Relaxed structures from a DFT study of the reaction CO2* → CO* + O* on Mo(110) precovered with 6.2 O per nm²

They can include metastable forms and reference structures, such as a clean host or a free molecule. Learned potentials proposed many of the starting structures, and made any amorphous part.

A slab (Mo64O7), relaxed in rev-vdW-DF2 with the first 32 atoms held:
71
Lattice="10.9074 0 0 -3.6358 10.2836 0 0 0 22.5" pbc="T T F"
Mo 0 0 6
Mo 2.727 0 6
Mo 5.454 0 6
Mo 8.181 0 6
Mo -0.909 2.571 6
Mo 1.818 2.571 6
Mo 4.545 2.571 6
Mo 7.272 2.571 6
Mo -1.818 5.142 6
Mo 0.909 5.142 6
Mo 3.636 5.142 6
Mo 6.363 5.142 6
Mo -2.727 7.713 6
Mo 0 7.713 6
Mo 2.727 7.713 6
Mo 5.454 7.713 6
Mo 0.909 1.285 8.226
Mo 3.636 1.285 8.226
Mo 6.363 1.285 8.226
Mo 9.089 1.285 8.226
Mo 0 3.856 8.226
Mo 2.727 3.856 8.226
Mo 5.454 3.856 8.226
Mo 8.181 3.856 8.226
Mo -0.909 6.427 8.226
Mo 1.818 6.427 8.226
Mo 4.545 6.427 8.226
Mo 7.272 6.427 8.226
Mo -1.818 8.998 8.226
Mo 0.909 8.998 8.226
Mo 3.636 8.998 8.226
Mo 6.363 8.998 8.226
Mo 8.189 0.008 10.417
Mo 10.887 0.002 10.426
Mo 9.078 5.145 10.439
Mo -0.916 10.272 10.442
Mo 1.831 10.278 10.435
Mo 1.812 2.568 10.506
Mo 4.544 2.556 10.486
Mo 7.273 2.563 10.502
Mo 9.989 2.573 10.494
Mo 0.903 5.148 10.492
Mo 6.348 5.147 10.464
Mo 3.615 5.17 10.462
Mo -2.723 7.705 10.463
Mo 0.017 7.71 10.504
Mo 2.719 7.749 10.46
Mo 5.441 7.729 10.462
Mo 4.572 6.35 12.585
Mo 7.23 6.421 12.605
Mo 3.625 9.023 12.65
Mo 6.35 9.02 12.574
Mo -1.896 9.093 12.596
Mo 6.478 1.233 12.695
Mo 1.02 1.293 12.696
Mo 3.748 1.267 12.676
Mo 9.191 1.255 12.693
Mo 2.708 3.875 12.691
Mo 5.3 3.89 12.672
Mo 8.128 3.942 12.677
Mo -0.175 3.973 12.711
Mo -1.037 6.488 12.687
Mo 0.873 9.032 12.686
Mo 1.797 6.356 12.782
O -0.366 2.253 13.839
O 5.136 2.257 13.842
O 7.824 2.324 13.809
O 2.325 7.995 13.819
O -0.583 8.107 13.819
O 2.415 2.228 13.858
O 1.332 4.778 13.89
